Computed properties of CdLi5 (P-62m)

This crystal was modelled from AuZn5 (P-62m; itself a constructed crystal) by replacing Au by Cd, then replacing Zn by Li.

Method
Structure relaxed by PBEsol in the program VASP. Relaxed separately: the machine-learned potential PET-MAD-S 1.6, r2SCAN (VASP) and BEEF-vdW (VASP).

Computing times, on virtual CPUs of a shared AMD EPYC server
Method | k-points | One run
PBEsol (VASP) | 9×9×9 | 62 s on 1 CPU
BEEF-vdW (VASP) | 9×9×9 | 1.8 min on 1 CPU
r2SCAN (VASP) | 9×9×9 | 3.9 min on 2 CPUs
RPA@r2SCAN (VASP) | n/a | 58 min on 16 CPUs
PET-MAD-S 1.6 | n/a | under 1 s on 1 CPU
One run is the wall time to compute the 6-atom cell from scratch, at fixed geometry with those k-points, plus any analysis of its bands, orbitals and charges, which differs between methods. The RPA's time for a cell covers about twenty starts of its program, on the primitive cell and several k-meshes, which count as one run.

BEEF-vdW is a GGA with nonlocal correlation for dispersion forces, fitted with surface chemistry in mind. The density of states is a broadened average over interpolated bands, and can be 20% or more from the value at the Fermi level itself.

Structure
The crystal is hexagonal (P-62m). Its primitive cell in JSON:
{"lattice_angstrom": [[5.1019, 0.0, 0.0], [-2.551, 4.4184, 0.0], [0.0, 0.0, 4.8606]], "species": ["Li", "Li", "Li", "Li", "Li", "Cd"], "fractional": [[0.3333, 0.6667, 0.0], [0.6667, 0.3333, 0.0], [0.3204, 0.0, 0.5], [0.6796, 0.6796, 0.5], [0.0, 0.3204, 0.5], [0.0, 0.0, 0.0]]}

Properties
Property | Method and value
Formation energy (eV/atom) | PBEsol gives −0.121, PET-MAD-S 1.6 gives −0.133, r2SCAN gives −0.129, BEEF-vdW gives −0.122
Volume per atom (Å³) | PBEsol gives 18.26, PET-MAD-S 1.6 gives 18.51, r2SCAN gives 18.64, BEEF-vdW gives 18.78
Bulk modulus (GPa) | PET-MAD-S 1.6 gives 19
Density of states at E_F (states/eV per atom) | PBEsol gives 0.42, r2SCAN gives 0.39, BEEF-vdW gives 0.42

It has no band gap in PBEsol, and the states at the Fermi level are mainly Li p and Cd p.

Stability
At 0 K, PET-MAD-S 1.6 finds no imaginary vibration in a supercell of 48 atoms. The RPA's numerical error is about 5 meV per atom in a crystal with a clear gap and 15 in one without, or at times three times that, so it doesn't resolve smaller differences. In RPA@r2SCAN (VASP), at the PBEsol geometry and so with some strain energy, this crystal's formation energy from the elements is −0.094 eV/atom.